Relaxed structures from a DFT study of the reaction O-WCl4* + AlHMe2 → O-WHCl3* + AlMe2Cl (ligand swap with a co-reactant; following O-H* + WCl5 → O-WCl4* + HCl; the grafted W is bonded to one O and one OH of the surface) on α-cristobalite SiO2(101) with 4.9 single silanols per nm²

They can include metastable forms and reference structures, such as a clean host or a free molecule. Learned potentials proposed many of the starting structures, and made any amorphous part.

A slab (Cl4H15O64Si32W, net moment 1 μB), relaxed in r2SCAN+rVV10 with the first 40 atoms held:
116
Lattice="12.8567 0 0 -2.0524 12.6918 0 0 0 27.5" pbc="T T F"
H 7.08 2.814 6
H 3.353 5.987 6
H -0.375 9.16 6
H 8.755 12.333 6
H 1.73 0.184 6.474
H 10.859 3.357 6.474
H 7.132 6.53 6.474
H 3.405 9.703 6.474
O 5.86 1.102 7.332
O 2.133 4.275 7.332
O 11.262 7.448 7.332
O 7.535 10.621 7.332
Si 6.589 2.542 7.355
Si 2.862 5.715 7.355
Si -0.866 8.888 7.355
Si 8.264 12.061 7.355
Si 2.254 0.295 7.843
O 9.267 0.518 7.773
Si 11.383 3.467 7.843
O 5.539 3.691 7.773
Si 7.656 6.64 7.843
O 1.812 6.864 7.773
Si 3.929 9.813 7.843
O 10.941 10.037 7.773
O 0 2.816 7.898
O 9.129 5.989 7.898
O 5.402 9.162 7.898
O 1.675 12.335 7.898
Si 5.232 0.017 8.345
O 2.383 1.84 8.29
Si 1.505 3.19 8.345
O 11.512 5.013 8.29
Si 10.634 6.363 8.345
O 7.785 8.186 8.29
Si 6.907 9.536 8.345
O 4.058 11.358 8.29
O 7.806 2.577 8.414
O 4.078 5.75 8.414
O 0.351 8.923 8.414
O 9.481 12.096 8.414
Si 1.652 8.063 8.848
Si 9.103 1.716 8.862
O 10.406 2.672 8.865
Si 5.378 4.894 8.858
O 6.682 5.847 8.862
O 2.949 9.026 8.862
Si 10.784 11.237 8.856
O -0.776 12.199 8.861
O 5.21 0.682 9.818
O 1.488 3.845 9.814
O 10.629 6.995 9.83
O 6.971 10.207 9.802
O 1.481 7.462 10.336
O 8.901 1.142 10.365
O 5.186 4.358 10.372
O 10.645 10.65 10.358
O 5.458 8.541 11.148
Si 6.25 9.952 11.209
Si 4.525 0.514 11.265
O -0.018 2.256 11.274
Si 0.789 3.661 11.252
O 9.184 5.356 11.295
Si 9.954 6.783 11.277
O 1.607 11.834 11.268
O 5.206 11.154 11.483
O 3.581 1.764 11.626
O -0.202 4.899 11.561
O 8.938 8.004 11.588
Si 9.335 1.336 11.92
Si 5.634 4.603 11.914
Si 1.928 7.754 11.866
Si 11.049 10.921 11.908
O 2.027 9.351 12.096
O 10.817 0.769 12.19
O 7.089 3.978 12.19
O 3.404 7.19 12.176
O -1.712 12.5 12.207
O 9.409 2.9 12.303
O 5.772 6.174 12.272
Si 4.959 7.56 12.347
O -0.342 10.347 12.291
O 5.713 0.433 12.361
Si 12.364 1.178 12.4
O 1.957 3.716 12.362
Si 8.645 4.316 12.428
O 11.112 6.853 12.406
O 7.376 9.991 12.366
Si 1.221 10.71 12.361
Si -0.408 6.002 12.736
Si 8.704 9.135 12.729
Si 4.948 12.221 12.665
O 8.287 0.488 12.844
Si 3.278 2.882 12.772
O 0.86 7.004 12.816
O 9.967 10.14 12.823
O 4.553 3.874 12.87
O 5.26 8.359 13.744
O 1.721 11.316 13.812
O -0.235 1.807 13.872
O 8.892 4.981 13.891
H 4.899 10.347 13.958
O 4.534 11.257 13.974
H 6.151 8.253 14.113
O 8.325 8.436 14.148
H 0.681 1.802 14.188
O 2.838 2.215 14.177
H 9.792 4.923 14.239
O -0.741 5.284 14.155
H -0.201 4.542 14.442
H 8.786 7.633 14.41
H 3.503 1.751 14.716
Cl 2.465 8.893 15.279
W 2.699 11.209 15.396
Cl 5.205 0.832 15.52
Cl 0.984 11.385 16.841
Cl 4.384 10.87 16.901

A slab (AlC2Cl4H22O64Si32W, net moment 1 μB), relaxed in r2SCAN+rVV10 with the first 40 atoms held:
126
Lattice="12.8567 0 0 -2.0524 12.6918 0 0 0 27.5" pbc="T T F"
H 7.08 2.814 6
H 3.353 5.987 6
H -0.375 9.16 6
H 8.755 12.333 6
H 1.73 0.184 6.474
H 10.859 3.357 6.474
H 7.132 6.53 6.474
H 3.405 9.703 6.474
O 5.86 1.102 7.332
O 2.133 4.275 7.332
O 11.262 7.448 7.332
O 7.535 10.621 7.332
Si 6.589 2.542 7.355
Si 2.862 5.715 7.355
Si -0.866 8.888 7.355
Si 8.264 12.061 7.355
Si 2.254 0.295 7.843
O 9.267 0.518 7.773
Si 11.383 3.467 7.843
O 5.539 3.691 7.773
Si 7.656 6.64 7.843
O 1.812 6.864 7.773
Si 3.929 9.813 7.843
O 10.941 10.037 7.773
O 0 2.816 7.898
O 9.129 5.989 7.898
O 5.402 9.162 7.898
O 1.675 12.335 7.898
Si 5.232 0.017 8.345
O 2.383 1.84 8.29
Si 1.505 3.19 8.345
O 11.512 5.013 8.29
Si 10.634 6.363 8.345
O 7.785 8.186 8.29
Si 6.907 9.536 8.345
O 4.058 11.358 8.29
O 7.806 2.577 8.414
O 4.078 5.75 8.414
O 0.351 8.923 8.414
O 9.481 12.096 8.414
Si 9.107 1.721 8.849
Si 10.773 11.239 8.846
O 10.409 2.675 8.862
Si 5.379 4.892 8.851
O 6.68 5.849 8.862
Si 1.65 8.063 8.85
O 2.949 9.024 8.866
O -0.77 12.183 8.868
O 5.252 0.62 9.848
O 1.532 3.818 9.829
O 10.686 7.015 9.817
O 6.921 10.174 9.827
O 8.919 1.149 10.343
O 5.205 4.306 10.346
O 1.46 7.476 10.345
O 10.509 10.672 10.334
O 9.278 5.295 11.194
O 5.5 8.498 11.25
Si 4.643 0.387 11.323
O 0.172 2.087 11.258
Si 0.91 3.528 11.286
Si 10.034 6.724 11.258
Si 6.287 9.913 11.287
O 1.773 11.668 11.305
O -0.146 4.697 11.648
O 8.991 7.899 11.614
O 3.637 1.59 11.694
O 5.279 11.113 11.67
Si 9.449 1.341 11.861
Si 5.729 4.517 11.866
Si 1.965 7.629 11.875
O -0.342 10.145 11.919
Si 11.039 10.812 11.851
O 10.918 0.698 12.038
O 7.203 3.897 12.076
O 3.445 7.04 12.079
O 5.848 6.082 12.235
O 9.595 2.903 12.255
Si 8.747 4.271 12.34
O 2.048 9.202 12.278
Si 1.168 10.538 12.265
O -1.634 12.351 12.307
O 5.796 0.351 12.45
Si 12.453 1.054 12.374
O 2.089 3.584 12.387
O 11.201 6.739 12.379
Si 4.982 7.439 12.367
O 7.467 9.899 12.39
O 8.403 0.592 12.825
Si 3.417 2.76 12.802
O 4.701 3.742 12.84
Si -0.357 5.855 12.761
O 0.938 6.821 12.823
Si 8.767 9.019 12.763
O 10.045 10.011 12.835
Si 5.114 12.247 12.824
O -0.244 1.749 13.835
O 8.945 4.988 13.793
O 5.116 8.082 13.848
O 1.228 11.18 13.8
H 9.835 4.925 14.166
O -0.722 5.187 14.202
H 6.004 8.219 14.201
O 8.454 8.293 14.183
O 3.079 2.157 14.264
H 8.689 7.36 14.255
O 5.062 11.639 14.311
H 0.481 1.441 14.392
H -0.307 4.343 14.412
H 4.5 10.892 14.544
H 3.758 1.758 14.816
Cl -0.389 9.062 15.033
W 1.115 11.05 15.613
Cl 2.901 9.609 15.908
Cl -0.779 12.309 16.031
Cl 4.439 0.026 16.489
H 0.62 10.289 17.184
H 1.569 7.259 17.286
Al -0.434 8.86 17.278
H 10.273 10.247 17.423
H 0.089 6.447 17.797
C 0.66 7.377 17.877
H 10.027 8.617 18.049
C 10.732 9.454 18.014
H 0.95 7.483 18.925
H 10.843 9.818 19.038

A slab (AlC2Cl4H22O64Si32W, net moment 1 μB), relaxed in r2SCAN+rVV10 with the first 40 atoms held:
126
Lattice="12.8567 0 0 -2.0524 12.6918 0 0 0 27.5" pbc="T T F"
H 7.08 2.814 6
H 3.353 5.987 6
H -0.375 9.16 6
H 8.755 12.333 6
H 1.73 0.184 6.474
H 10.859 3.357 6.474
H 7.132 6.53 6.474
H 3.405 9.703 6.474
O 5.86 1.102 7.332
O 2.133 4.275 7.332
O 11.262 7.448 7.332
O 7.535 10.621 7.332
Si 6.589 2.542 7.355
Si 2.862 5.715 7.355
Si -0.866 8.888 7.355
Si 8.264 12.061 7.355
Si 2.254 0.295 7.843
O 9.267 0.518 7.773
Si 11.383 3.467 7.843
O 5.539 3.691 7.773
Si 7.656 6.64 7.843
O 1.812 6.864 7.773
Si 3.929 9.813 7.843
O 10.941 10.037 7.773
O 0 2.816 7.898
O 9.129 5.989 7.898
O 5.402 9.162 7.898
O 1.675 12.335 7.898
Si 5.232 0.017 8.345
O 2.383 1.84 8.29
Si 1.505 3.19 8.345
O 11.512 5.013 8.29
Si 10.634 6.363 8.345
O 7.785 8.186 8.29
Si 6.907 9.536 8.345
O 4.058 11.358 8.29
O 7.806 2.577 8.414
O 4.078 5.75 8.414
O 0.351 8.923 8.414
O 9.481 12.096 8.414
Si 1.646 8.062 8.845
Si 10.776 11.24 8.844
Si 9.106 1.719 8.852
O 10.409 2.674 8.863
Si 5.379 4.893 8.855
O 6.681 5.848 8.863
O 2.95 9.018 8.869
O -0.769 12.186 8.866
O 5.248 0.626 9.844
O 1.55 3.831 9.822
O 10.669 7.009 9.822
O 6.947 10.15 9.837
O 8.919 1.143 10.347
O 1.411 7.463 10.326
O 10.539 10.674 10.334
O 5.196 4.336 10.361
O 0.192 2.078 11.211
O 9.295 5.287 11.231
Si 4.682 0.378 11.333
Si 0.924 3.52 11.271
Si 10.047 6.72 11.279
O 5.546 8.466 11.272
Si 6.338 9.881 11.306
O 1.868 11.63 11.345
O -0.146 4.671 11.64
O 3.641 1.546 11.722
O 9.013 7.894 11.662
O 5.319 11.076 11.673
Si 1.955 7.58 11.84
Si 11.091 10.832 11.841
Si 9.464 1.323 11.864
Si 5.72 4.51 11.886
O -0.289 10.168 11.913
O 10.944 0.699 12.016
O 3.438 6.965 11.956
O 7.198 3.895 12.063
Si 12.479 1.063 12.344
O 9.582 2.882 12.268
O 5.817 6.064 12.331
Si 4.941 7.42 12.342
O 2.073 9.141 12.274
Si 1.229 10.502 12.286
O -1.586 12.375 12.286
O 5.874 0.4 12.415
O 2.098 3.562 12.378
Si 8.74 4.256 12.358
O 11.237 6.731 12.374
O 7.504 9.866 12.422
O 8.455 0.533 12.84
Si 3.414 2.731 12.811
O 4.701 3.707 12.849
Si -0.345 5.821 12.763
O 0.969 6.766 12.822
Si 8.841 9.033 12.808
O 10.093 10.055 12.829
Si 5.136 12.221 12.809
O -0.221 1.783 13.795
O 8.887 4.944 13.826
O 5.015 8.19 13.776
O 1.313 11.095 13.837
H 9.781 4.987 14.19
O -0.705 5.141 14.197
H 0.53 1.51 14.337
O 3.053 2.149 14.277
H -0.376 4.247 14.348
O 8.753 8.377 14.282
O 4.894 11.573 14.266
H 8.367 7.499 14.352
H 5.041 10.63 14.382
H 4.503 7.858 14.517
H 3.702 1.691 14.82
Cl -0.363 8.971 14.956
W 1.09 10.967 15.64
Cl -0.822 12.241 15.898
Cl 2.818 9.507 16.145
Cl 2.304 12.651 16.562
H 9.882 10.026 16.823
Al -0.725 8.872 17.174
H 0.438 10.232 17.161
H -0.221 6.439 17.607
H 1.28 7.356 17.678
C 10.401 9.585 17.676
C 0.225 7.375 17.957
H 9.767 8.791 18.08
H 10.485 10.355 18.447
H 0.161 7.375 19.048

A slab (AlC2Cl4H22O64Si32W, net moment 1 μB), relaxed in r2SCAN+rVV10 with the first 40 atoms held:
126
Lattice="12.8567 0 0 -2.0524 12.6918 0 0 0 27.5" pbc="T T F"
H 7.08 2.814 6
H 3.353 5.987 6
H -0.375 9.16 6
H 8.755 12.333 6
H 1.73 0.184 6.474
H 10.859 3.357 6.474
H 7.132 6.53 6.474
H 3.405 9.703 6.474
O 5.86 1.102 7.332
O 2.133 4.275 7.332
O 11.262 7.448 7.332
O 7.535 10.621 7.332
Si 6.589 2.542 7.355
Si 2.862 5.715 7.355
Si -0.866 8.888 7.355
Si 8.264 12.061 7.355
Si 2.254 0.295 7.843
O 9.267 0.518 7.773
Si 11.383 3.467 7.843
O 5.539 3.691 7.773
Si 7.656 6.64 7.843
O 1.812 6.864 7.773
Si 3.929 9.813 7.843
O 10.941 10.037 7.773
O 0 2.816 7.898
O 9.129 5.989 7.898
O 5.402 9.162 7.898
O 1.675 12.335 7.898
Si 5.232 0.017 8.345
O 2.383 1.84 8.29
Si 1.505 3.19 8.345
O 11.512 5.013 8.29
Si 10.634 6.363 8.345
O 7.785 8.186 8.29
Si 6.907 9.536 8.345
O 4.058 11.358 8.29
O 7.806 2.577 8.414
O 4.078 5.75 8.414
O 0.351 8.923 8.414
O 9.481 12.096 8.414
Si 9.106 1.718 8.849
Si 1.65 8.063 8.848
Si 10.775 11.241 8.841
O 10.407 2.675 8.863
Si 5.378 4.891 8.852
O 6.68 5.847 8.863
O 2.949 9.024 8.867
O -0.769 12.185 8.867
O 5.259 0.626 9.844
O 1.55 3.836 9.82
O 10.644 7 9.831
O 6.935 10.176 9.826
O 8.922 1.119 10.335
O 5.192 4.306 10.345
O 1.458 7.472 10.34
O 10.531 10.674 10.33
O 0.181 2.096 11.209
O 5.564 8.458 11.24
Si 4.684 0.384 11.329
Si 0.925 3.531 11.271
O 9.304 5.298 11.298
Si 10.055 6.728 11.309
Si 6.322 9.888 11.289
O 1.85 11.646 11.33
O -0.134 4.688 11.647
O 3.653 1.559 11.714
O 9.03 7.906 11.717
O 5.285 11.061 11.682
Si 9.475 1.304 11.846
Si 11.099 10.848 11.828
Si 5.745 4.483 11.859
Si 1.999 7.602 11.858
O -0.291 10.162 11.895
O 10.954 0.67 12.002
O 7.211 3.834 12.02
O 3.487 7.018 12.016
O 9.612 2.864 12.229
Si 12.481 1.065 12.332
O 5.881 6.043 12.254
Si 5.019 7.402 12.345
O 2.084 9.17 12.283
Si 1.221 10.516 12.271
O -1.56 12.39 12.262
O 5.862 0.375 12.428
O 2.103 3.564 12.375
Si 8.739 4.217 12.372
O 11.269 6.759 12.378
O 7.504 9.899 12.389
O 8.46 0.527 12.826
Si 3.426 2.743 12.804
O 4.715 3.716 12.842
Si -0.316 5.843 12.767
O 1.004 6.779 12.821
Si 8.835 9.085 12.807
O 10.1 10.092 12.838
Si 5.143 12.217 12.816
O -0.23 1.772 13.79
O 5.122 8.068 13.825
O 1.273 11.124 13.823
O 8.819 4.807 13.876
H 9.691 5.001 14.237
O -0.665 5.181 14.211
H 0.522 1.5 14.332
O 3.07 2.151 14.269
H 5.977 8.027 14.267
O 8.616 8.432 14.277
O 5.017 11.6 14.301
H -0.348 4.284 14.365
H 4.64 10.724 14.43
H 3.74 1.739 14.82
Cl -0.338 8.911 14.87
H 9.01 8.873 15.034
W 1.016 10.959 15.617
Cl -0.945 12.173 15.847
Cl 2.777 9.553 16.106
Cl 2.148 12.658 16.609
H 9.982 10.077 16.801
Al -0.697 8.742 17.075
H 0.342 10.182 17.118
H 9.663 8.386 17.252
C 10.315 9.249 17.431
H -0.023 6.353 17.481
H 1.378 7.389 17.727
C 0.304 7.308 17.903
H 10.148 9.547 18.468
H 0.137 7.261 18.982

A slab (AlC2Cl4H22O64Si32W, net moment 1 μB), relaxed in r2SCAN+rVV10 with the first 40 atoms held:
126
Lattice="12.8567 0 0 -2.0524 12.6918 0 0 0 27.5" pbc="T T F"
H 7.08 2.814 6
H 3.353 5.987 6
H -0.375 9.16 6
H 8.755 12.333 6
H 1.73 0.184 6.474
H 10.859 3.357 6.474
H 7.132 6.53 6.474
H 3.405 9.703 6.474
O 5.86 1.102 7.332
O 2.133 4.275 7.332
O 11.262 7.448 7.332
O 7.535 10.621 7.332
Si 6.589 2.542 7.355
Si 2.862 5.715 7.355
Si -0.866 8.888 7.355
Si 8.264 12.061 7.355
Si 2.254 0.294 7.843
O 9.266 0.518 7.774
Si 11.383 3.467 7.843
O 5.539 3.691 7.774
Si 7.656 6.64 7.843
O 1.812 6.864 7.774
Si 3.929 9.813 7.843
O 10.942 10.037 7.774
O 0 2.816 7.898
O 9.129 5.989 7.898
O 5.402 9.162 7.898
O 1.675 12.335 7.898
Si 5.232 0.017 8.345
O 2.383 1.84 8.29
Si 1.505 3.19 8.345
O 11.512 5.013 8.29
Si 10.634 6.363 8.345
O 7.785 8.186 8.29
Si 6.907 9.536 8.345
O 4.058 11.358 8.29
O 7.806 2.577 8.414
O 4.078 5.75 8.414
O 0.351 8.923 8.414
O 9.48 12.096 8.414
Si 9.107 1.72 8.849
Si 10.773 11.239 8.846
O 10.409 2.675 8.863
Si 5.379 4.892 8.852
O 6.68 5.849 8.863
Si 1.65 8.063 8.851
O 2.949 9.024 8.867
O -0.771 12.183 8.868
O 5.253 0.621 9.848
O 1.533 3.818 9.829
O 10.686 7.015 9.817
O 6.921 10.175 9.827
O 8.918 1.149 10.344
O 5.205 4.307 10.347
O 1.46 7.476 10.345
O 10.509 10.673 10.334
O 9.279 5.294 11.194
O 5.501 8.498 11.249
Si 4.644 0.388 11.323
O 0.173 2.087 11.258
Si 0.911 3.528 11.286
Si 10.035 6.724 11.258
Si 6.288 9.913 11.287
O 1.774 11.669 11.304
O -0.145 4.697 11.648
O 8.991 7.898 11.615
O 3.638 1.59 11.695
O 5.28 11.112 11.671
Si 9.45 1.341 11.861
Si 5.729 4.517 11.866
Si 1.965 7.629 11.875
O -0.341 10.145 11.919
Si 11.039 10.812 11.851
O 10.918 0.697 12.036
O 7.204 3.897 12.075
O 3.446 7.04 12.078
O 5.849 6.082 12.236
O 9.595 2.902 12.256
Si 8.748 4.271 12.34
O 2.048 9.202 12.278
Si 1.168 10.539 12.265
O -1.634 12.351 12.307
O 5.797 0.352 12.45
Si 12.454 1.054 12.374
O 2.09 3.583 12.388
O 11.202 6.739 12.379
Si 4.983 7.439 12.367
O 7.468 9.899 12.39
O 8.405 0.591 12.825
Si 3.418 2.76 12.802
O 4.702 3.742 12.841
Si -0.356 5.855 12.762
O 0.94 6.821 12.824
Si 8.767 9.019 12.764
O 10.046 10.011 12.835
Si 5.115 12.247 12.824
O -0.244 1.75 13.834
O 8.945 4.988 13.794
O 5.116 8.082 13.848
O 1.228 11.18 13.8
H 9.836 4.925 14.166
O -0.721 5.187 14.202
H 6.003 8.219 14.202
O 8.455 8.293 14.184
O 3.081 2.156 14.264
H 8.689 7.36 14.257
O 5.062 11.639 14.311
H 0.474 1.435 14.396
H -0.306 4.344 14.413
H 4.499 10.893 14.545
H 3.761 1.76 14.816
Cl -0.385 9.061 15.037
W 1.114 11.049 15.612
Cl 2.901 9.608 15.909
Cl -0.782 12.307 16.025
Cl 4.434 0.024 16.495
H 0.621 10.294 17.187
H 1.547 7.236 17.262
Al -0.43 8.867 17.284
H 10.255 10.22 17.395
H 0.082 6.465 17.872
C 0.668 7.39 17.889
C 10.736 9.463 18.016
H 10.046 8.618 18.103
H 1.009 7.531 18.918
H 10.855 9.88 19.02

A slab (Cl4H15O64Si32W, net moment 1 μB), relaxed in r2SCAN+rVV10 with the first 40 atoms held:
116
Lattice="12.8567 0 0 -2.0524 12.6918 0 0 0 27.5" pbc="T T F"
H 7.08 2.814 6
H 3.353 5.987 6
H -0.375 9.16 6
H 8.755 12.333 6
H 1.73 0.184 6.474
H 10.859 3.357 6.474
H 7.132 6.53 6.474
H 3.405 9.703 6.474
O 5.86 1.102 7.332
O 2.133 4.275 7.332
O 11.262 7.448 7.332
O 7.535 10.621 7.332
Si 6.589 2.542 7.355
Si 2.862 5.715 7.355
Si -0.866 8.888 7.355
Si 8.264 12.061 7.355
Si 2.254 0.294 7.843
O 9.266 0.518 7.774
Si 11.383 3.467 7.843
O 5.539 3.691 7.774
Si 7.656 6.64 7.843
O 1.812 6.864 7.774
Si 3.929 9.813 7.843
O 10.942 10.037 7.774
O 0 2.816 7.898
O 9.129 5.989 7.898
O 5.402 9.162 7.898
O 1.675 12.335 7.898
Si 5.232 0.017 8.345
O 2.383 1.84 8.29
Si 1.505 3.19 8.345
O 11.512 5.013 8.29
Si 10.634 6.363 8.345
O 7.785 8.186 8.29
Si 6.907 9.536 8.345
O 4.058 11.358 8.29
O 7.806 2.577 8.414
O 4.078 5.75 8.414
O 0.351 8.923 8.414
O 9.48 12.096 8.414
Si 10.775 11.239 8.847
Si 9.108 1.719 8.854
O 10.408 2.676 8.863
Si 5.378 4.892 8.856
O 6.68 5.848 8.863
Si 1.65 8.064 8.851
O 2.949 9.024 8.866
O -0.771 12.185 8.867
O 5.237 0.632 9.844
O 1.519 3.84 9.817
O 10.663 7.01 9.821
O 6.941 10.179 9.82
O 1.462 7.484 10.348
O 10.53 10.67 10.337
O 8.938 1.142 10.352
O 5.196 4.326 10.36
O 0.149 2.12 11.25
O 9.239 5.319 11.228
O 5.481 8.507 11.215
Si 4.63 0.419 11.322
Si 0.876 3.568 11.267
Si 10.004 6.745 11.265
Si 6.269 9.924 11.258
O 1.761 11.698 11.323
O -0.176 4.742 11.621
O 8.973 7.936 11.612
O 5.253 11.129 11.592
O 3.62 1.621 11.69
Si 9.431 1.342 11.885
Si 5.697 4.536 11.89
Si 1.947 7.65 11.883
Si 11.035 10.837 11.861
O -0.345 10.18 11.983
O 10.91 0.737 12.115
O 7.167 3.918 12.116
O 3.431 7.075 12.112
O 9.545 2.907 12.264
O 5.818 6.103 12.266
O 2.041 9.224 12.28
Si 1.174 10.567 12.292
O -1.639 12.385 12.286
O 5.799 0.397 12.43
Si 12.457 1.092 12.387
O 2.06 3.636 12.36
Si 8.715 4.286 12.371
O 11.172 6.771 12.384
Si 4.973 7.473 12.361
O 7.426 9.927 12.386
O 8.386 0.556 12.828
Si 3.367 2.789 12.793
Si -0.385 5.883 12.755
O 0.912 6.849 12.826
Si 8.737 9.06 12.757
O 10.014 10.053 12.83
Si 5.079 12.228 12.779
O 4.655 3.764 12.858
O -0.18 1.773 13.848
O 8.93 4.978 13.83
O 5.167 8.184 13.816
O 1.289 11.199 13.831
H 0.721 1.748 14.203
O 2.934 2.18 14.228
H 9.826 4.92 14.191
O -0.754 5.195 14.182
H 6.056 8.136 14.193
O 8.379 8.355 14.176
H 4.986 10.534 14.238
O 4.886 11.491 14.201
H -0.321 4.367 14.412
H 8.793 7.509 14.38
H 3.539 1.672 14.791
Cl -0.472 9.282 15.299
W 0.955 11.079 15.6
Cl 4.436 0.171 16.118
Cl -0.769 12.274 16.419
Cl 2.209 9.803 16.962

A slab (Cl3H16O64Si32W, net moment 1 μB), relaxed in r2SCAN+rVV10 with the first 40 atoms held:
116
Lattice="12.8567 0 0 -2.0524 12.6918 0 0 0 27.5" pbc="T T F"
H 7.08 2.814 6
H 3.353 5.987 6
H -0.375 9.16 6
H 8.755 12.333 6
H 1.73 0.184 6.474
H 10.859 3.357 6.474
H 7.132 6.53 6.474
H 3.405 9.703 6.474
O 5.86 1.102 7.332
O 2.133 4.275 7.332
O 11.262 7.448 7.332
O 7.535 10.621 7.332
Si 6.589 2.542 7.355
Si 2.862 5.715 7.355
Si -0.866 8.888 7.355
Si 8.264 12.061 7.355
Si 2.254 0.295 7.843
O 9.267 0.518 7.773
Si 11.383 3.467 7.843
O 5.539 3.691 7.773
Si 7.656 6.64 7.843
O 1.812 6.864 7.773
Si 3.929 9.813 7.843
O 10.941 10.037 7.773
O 0 2.816 7.898
O 9.129 5.989 7.898
O 5.402 9.162 7.898
O 1.675 12.335 7.898
Si 5.232 0.017 8.345
O 2.383 1.84 8.29
Si 1.505 3.19 8.345
O 11.512 5.013 8.29
Si 10.634 6.363 8.345
O 7.785 8.186 8.29
Si 6.907 9.536 8.345
O 4.058 11.358 8.29
O 7.806 2.577 8.414
O 4.078 5.75 8.414
O 0.351 8.923 8.414
O 9.481 12.096 8.414
Si 1.65 8.063 8.847
Si 9.104 1.717 8.86
O 10.406 2.672 8.864
Si 5.379 4.895 8.856
O 6.681 5.849 8.862
O 2.95 9.024 8.864
Si 10.782 11.237 8.855
O -0.775 12.196 8.862
O 5.215 0.678 9.818
O 1.506 3.831 9.822
O 10.641 7.001 9.826
O 6.956 10.196 9.81
O 1.459 7.461 10.332
O 8.906 1.145 10.364
O 5.193 4.357 10.368
O 10.627 10.653 10.356
O 5.455 8.535 11.177
Si 6.255 9.942 11.23
Si 4.534 0.488 11.264
O 0.014 2.213 11.264
Si 0.817 3.621 11.262
O 9.201 5.345 11.271
Si 9.97 6.772 11.272
O 1.656 11.781 11.257
O 5.222 11.15 11.527
O 3.568 1.719 11.629
O -0.183 4.851 11.576
O 8.949 7.984 11.594
Si 9.36 1.343 11.912
Si 5.652 4.59 11.908
Si 1.926 7.712 11.861
Si 11.055 10.894 11.902
O 3.403 7.127 12.13
O 2.044 9.298 12.147
O 10.835 0.754 12.171
O 7.113 3.968 12.17
O -0.33 10.303 12.231
O -1.694 12.467 12.235
O 9.448 2.906 12.296
O 5.784 6.159 12.284
Si 1.231 10.665 12.347
O 5.725 0.449 12.359
Si 12.383 1.15 12.397
O 1.972 3.658 12.389
Si 8.666 4.313 12.413
O 11.132 6.824 12.397
Si 4.944 7.531 12.351
O 7.389 9.966 12.38
Si -0.401 5.96 12.741
Si 8.717 9.108 12.743
Si 4.969 12.254 12.676
O 8.308 0.515 12.844
Si 3.31 2.841 12.785
O 0.872 6.959 12.824
O 9.983 10.112 12.825
O 4.578 3.843 12.853
O 5.163 8.316 13.77
O 1.684 11.294 13.795
O -0.232 1.801 13.865
O 8.908 4.992 13.87
H 4.873 10.429 14.033
O 4.548 11.35 14.02
H 0.663 1.737 14.227
O 2.945 2.174 14.209
H 9.805 4.928 14.226
O -0.746 5.245 14.158
H 6.024 8.202 14.196
O 8.355 8.403 14.161
H -0.259 4.454 14.41
H 8.783 7.57 14.385
H 3.662 1.815 14.763
H 2.843 9.701 15.122
W 2.701 11.377 15.348
Cl 5.446 0.976 15.655
Cl 0.896 11.449 16.685
Cl 4.227 10.756 16.948

A slab (Cl3H16O64Si32W, net moment 1 μB), relaxed in r2SCAN+rVV10 with the first 40 atoms held:
116
Lattice="12.8567 0 0 -2.0524 12.6918 0 0 0 27.5" pbc="T T F"
H 7.08 2.814 6
H 3.353 5.987 6
H -0.375 9.16 6
H 8.755 12.333 6
H 1.73 0.184 6.474
H 10.859 3.357 6.474
H 7.132 6.53 6.474
H 3.405 9.703 6.474
O 5.86 1.102 7.332
O 2.133 4.275 7.332
O 11.262 7.448 7.332
O 7.535 10.621 7.332
Si 6.589 2.542 7.355
Si 2.862 5.715 7.355
Si -0.866 8.888 7.355
Si 8.264 12.061 7.355
Si 2.254 0.295 7.843
O 9.267 0.518 7.773
Si 11.383 3.467 7.843
O 5.539 3.691 7.773
Si 7.656 6.64 7.843
O 1.812 6.864 7.773
Si 3.929 9.813 7.843
O 10.941 10.037 7.773
O 0 2.816 7.898
O 9.129 5.989 7.898
O 5.402 9.162 7.898
O 1.675 12.335 7.898
Si 5.232 0.017 8.345
O 2.383 1.84 8.29
Si 1.505 3.19 8.345
O 11.512 5.013 8.29
Si 10.634 6.363 8.345
O 7.785 8.186 8.29
Si 6.907 9.536 8.345
O 4.058 11.358 8.29
O 7.806 2.577 8.414
O 4.078 5.75 8.414
O 0.351 8.923 8.414
O 9.481 12.096 8.414
Si 1.652 8.062 8.849
Si 9.105 1.718 8.859
O 10.407 2.674 8.864
Si 5.378 4.894 8.857
O 6.681 5.848 8.862
O 2.948 9.026 8.862
Si 10.782 11.238 8.855
O -0.775 12.196 8.862
O 5.212 0.655 9.833
O 1.495 3.856 9.807
O 10.635 7.006 9.824
O 6.961 10.194 9.809
O 1.479 7.455 10.334
O 8.913 1.15 10.363
O 5.189 4.347 10.367
O 10.624 10.661 10.359
Si 0.798 3.657 11.242
O 5.416 8.57 11.179
Si 6.232 9.968 11.219
Si 4.539 0.504 11.289
O 0.016 2.237 11.252
O 9.163 5.378 11.268
Si 9.947 6.796 11.265
O 1.614 11.827 11.32
O 5.221 11.199 11.482
O 3.592 1.761 11.625
O -0.217 4.874 11.554
O 8.937 8.021 11.573
Si 9.354 1.368 11.911
Si 5.636 4.604 11.907
Si 1.916 7.732 11.87
Si 11.029 10.918 11.908
O 2.009 9.329 12.107
O 10.832 0.794 12.189
O 7.093 3.982 12.192
O 5.772 6.178 12.243
O 3.391 7.17 12.187
O -1.71 12.493 12.228
O 9.436 2.936 12.278
O 1.968 3.724 12.35
O -0.367 10.32 12.266
O 5.714 0.438 12.401
Si 12.383 1.185 12.394
Si 8.648 4.337 12.411
O 11.101 6.844 12.398
Si 4.943 7.555 12.362
O 7.358 9.987 12.38
Si 1.192 10.68 12.371
Si -0.427 5.978 12.728
Si 8.69 9.133 12.729
Si 4.979 12.251 12.687
O 8.301 0.546 12.841
Si 3.285 2.884 12.764
O 0.843 6.976 12.809
O 9.945 10.148 12.828
O 4.558 3.876 12.868
O 5.245 8.304 13.781
O -0.206 1.846 13.854
O 8.905 5.013 13.869
O 1.633 11.238 13.867
H 5.055 10.45 14.043
O 4.645 11.333 14.024
O -0.769 5.247 14.139
H 6.138 8.188 14.139
O 8.33 8.405 14.14
H 0.714 1.847 14.159
O 2.828 2.218 14.164
H 9.811 4.964 14.203
H -0.307 4.432 14.362
H 8.761 7.57 14.35
H 3.461 1.712 14.705
Cl 2.297 8.767 15.309
W 2.583 11.061 15.445
Cl 4.92 0.682 15.761
H 1.286 11.08 16.497
Cl 4.173 10.718 17.025
